Relaxed point defects in HfTi3N4 (Pm-3m)

Each is one defect in a periodic cell, named by the atoms that it adds and removes. Nearby atoms may have rearranged, and its site needn't be the most stable one. Unless it was free, the lattice is the bulk crystal's, which may come from another functional.

One interstitial B atom (BHf8N32Ti24), relaxed in r2SCAN with the lattice free:
65
Lattice="-8.6887 -0.0396 0.0388 -0.0388 -0.0396 8.6887 8.6895 8.7051 8.6104" pbc="T T T"
N -4.367 0.018 2.198
Ti -0.211 2.034 2.182
Ti -4.238 2.146 2.188
N -2.227 2.147 2.187
N 2.057 2.225 2.268
N -2.213 4.319 4.345
N -4.39 2.133 4.36
Ti -2.207 2.136 4.378
N -0.076 2.105 4.4
Hf -0.093 4.313 4.417
Ti -6.546 1.995 4.575
N 4.316 4.345 6.439
Ti -4.378 2.128 6.526
N -2.21 2.124 6.534
Ti -0.053 2.136 6.532
Ti -2.194 4.326 6.519
N -0.021 4.319 6.538
Ti 2.16 4.332 6.529
Ti -0.021 6.483 6.489
N 6.509 6.532 6.466
N 2.137 2.147 6.552
Ti 2.162 6.586 8.532
Ti 2.137 2.146 8.563
Hf -4.306 4.311 8.63
N 2.194 4.371 8.599
N 4.359 6.54 8.616
N 6.509 8.694 8.618
Hf 8.684 8.704 8.626
N -6.562 -0.022 8.731
Hf -4.393 -0.033 8.717
N -4.381 2.14 8.706
Ti -2.202 2.128 8.702
N -0.036 2.133 8.715
N -2.154 4.305 8.697
Hf 0.001 4.311 8.682
Ti -2.163 6.487 8.653
N -0.001 6.491 8.66
Ti 2.41 4.772 10.565
N -4.313 4.331 10.819
N -2.153 6.461 10.845
Ti 4.442 6.586 10.812
N 2.186 6.673 10.789
Ti 2.152 8.653 10.822
Ti 6.481 8.68 10.797
N 8.65 8.67 10.799
N 0.266 4.175 10.892
Ti -2.243 4.293 10.853
Ti -0.055 6.51 10.854
B 1.413 3.371 11.561
N 2.082 4.175 12.708
Hf 4.292 4.311 12.974
Ti -2.203 6.443 13.034
N -0.038 6.438 13.012
Ti 2.121 6.51 13.029
N 4.315 6.491 12.975
Hf -0.041 8.613 13.015
N 2.137 8.63 13.013
Hf 4.31 8.664 12.979
N 6.478 8.664 12.991
N 2.129 6.461 15.127
Ti 4.321 6.487 15.138
N 8.633 8.664 15.146
Ti 2.139 8.64 15.182
Ti 6.464 8.642 15.16
N 4.317 8.654 15.154
